Relaxed structures from a DFT study of La in place of Hf paired with a vacancy of O at the 180° domain wall on (010) in polar orthorhombic (Pca21) Hf0.5Zr0.5O2

They can include metastable forms and reference structures, such as a clean host or a free molecule. Learned potentials proposed many of the starting structures, and made any amorphous part.

The defect with the wall at one place (Hf27LaO111Zr28, charge +1), relaxed in r2SCAN+rVV10:
167
Lattice="5.0629 5.2509 0 -5.0629 5.2509 0 0.001 0.0001 35.2089" pbc="T T T"
O -1.214 1.376 0.227
O -3.763 6.505 0.233
O 1.3 6.505 0.233
O -1.214 6.627 0.227
Hf 0.079 2.809 1.139
Zr -2.453 5.079 1.147
Zr 2.609 5.079 1.147
Hf 0.079 8.06 1.138
O -3.106 3.278 2.097
O 1.957 3.278 2.098
O -0.562 4.567 2.125
O -0.562 9.818 2.125
O -0.547 1.95 2.876
O -3.088 5.904 2.903
O 1.975 5.905 2.902
O -0.547 7.201 2.877
Hf 0.1 0.188 3.828
Hf 0.1 5.44 3.828
Zr -2.431 7.717 3.824
Zr 2.631 7.717 3.823
O -1.169 3.882 4.8
O -3.714 4.026 4.797
O 1.35 4.027 4.797
O -1.169 9.132 4.801
O -1.156 1.25 5.214
O -1.155 6.502 5.218
O -3.703 6.66 5.219
O 1.36 6.659 5.218
Hf 0.09 2.816 6.14
Zr 2.624 5.106 6.148
Hf 0.093 8.066 6.144
Zr -2.44 5.104 6.151
O -3.132 3.318 7.137
O 1.922 3.324 7.143
O -0.589 4.558 7.168
O -0.592 9.807 7.166
O -0.574 1.947 7.862
O -3.111 5.936 7.896
O 1.948 5.939 7.896
O -0.57 7.198 7.872
Hf 0.103 0.199 8.83
Hf 0.112 5.448 8.83
Zr -2.427 7.742 8.822
Zr 2.639 7.736 8.825
O -1.159 3.882 9.834
O -3.715 4.048 9.823
O 1.363 4.065 9.849
O -1.174 9.135 9.83
O -1.144 1.246 10.21
O 1.375 1.449 10.226
O -1.136 6.506 10.226
O 1.38 6.689 10.244
Zr -2.425 5.132 11.15
Hf 0.086 8.071 11.149
Hf 0.096 2.831 11.165
Zr 2.632 5.138 11.177
O -3.198 3.371 12.184
O -0.618 4.558 12.235
O -0.629 9.784 12.19
O 1.86 3.386 12.255
O -0.634 1.923 12.816
O -3.091 5.98 12.857
O -0.558 7.178 12.901
O 1.937 5.94 12.956
Hf 0.173 0.197 13.793
Zr -2.434 2.541 13.811
Hf 0.142 5.44 13.885
Zr -2.354 7.796 13.852
O -1.142 3.859 14.862
O -3.656 4.154 14.943
O -1.09 9.181 14.876
O -1.107 1.245 15.124
O 1.364 1.545 15.091
O 1.376 4.133 15.196
O -1.129 6.488 15.266
O 1.378 6.832 15.256
Hf 0.012 2.717 16.153
Zr 2.684 5.354 16.249
Zr -2.397 5.168 16.264
Hf 0.024 8.057 16.272
O -0.678 4.386 17.302
O -3.488 3.655 17.443
O 3.605 3.963 17.425
O -1.062 1.752 17.581
O -3.304 6.617 17.55
O 1.756 5.942 17.924
O -0.591 6.976 17.929
La -4.932 5.287 18.838
Hf 0.099 5.314 19.012
Zr 2.57 7.654 19.043
Zr -2.251 7.681 19.055
O 1.462 3.948 19.83
O -1.083 3.757 19.918
O -3.572 3.889 20.097
O -1.106 8.951 20.162
O -1.137 6.388 20.32
O -1.218 1.274 20.379
O 1.341 6.536 20.371
O -3.598 6.609 20.359
Hf 0.146 2.71 21.332
Zr -2.375 5.024 21.408
Zr 2.678 5.021 21.383
Hf 0.191 7.979 21.444
O 1.972 3.245 22.296
O -0.495 4.511 22.282
O -3.059 3.235 22.38
O -0.513 9.779 22.357
O -0.533 1.889 23.062
O -3.088 5.862 23.1
O 1.968 5.865 23.086
O -0.583 7.109 23.069
Hf 0.106 0.14 24.078
Hf 0.103 5.375 24.059
Zr 2.647 7.649 24.095
Zr -2.446 7.666 24.059
O 1.32 3.844 24.978
O -1.191 3.962 24.97
O 1.323 9.089 24.992
O -1.199 9.209 24.977
O -1.158 1.213 25.441
O -1.168 6.468 25.426
O -3.71 6.594 25.431
O 1.343 6.574 25.423
Hf 0.06 2.776 26.372
Zr -2.474 5.042 26.374
Zr 2.589 5.034 26.378
Hf 0.05 8.02 26.362
O -1.828 3.235 27.293
O 0.692 4.534 27.329
O -1.832 8.484 27.3
O 0.687 9.787 27.328
O 0.685 1.907 28.082
O -1.836 5.871 28.106
O 3.225 5.872 28.107
O 0.686 7.157 28.077
Hf 0.036 0.149 29.056
Hf 0.036 5.403 29.058
Zr -2.496 7.68 29.056
Zr 2.567 7.681 29.05
O 1.293 3.848 29.995
O -1.225 3.986 29.99
O 3.838 3.986 29.992
O 1.293 9.098 29.995
O -1.222 1.361 30.424
O -3.769 6.475 30.423
O 1.294 6.477 30.422
O -1.221 6.611 30.426
Hf 0.03 2.786 31.364
Zr -2.5 5.061 31.375
Zr 2.563 5.063 31.374
Hf 0.031 8.038 31.365
O -1.845 3.258 32.311
O 0.67 4.552 32.334
O -1.845 8.509 32.311
O 0.67 9.803 32.334
O 0.68 1.931 33.091
O -1.846 5.884 33.12
O 3.218 5.884 33.12
O 0.68 7.182 33.091
Hf 0.039 0.177 34.054
Hf 0.039 5.427 34.054
Zr -2.491 7.695 34.051
Zr 2.572 7.695 34.052
O -1.187 3.881 34.984
O -3.732 3.998 34.983
O 1.331 3.998 34.983
O -1.187 9.132 34.984
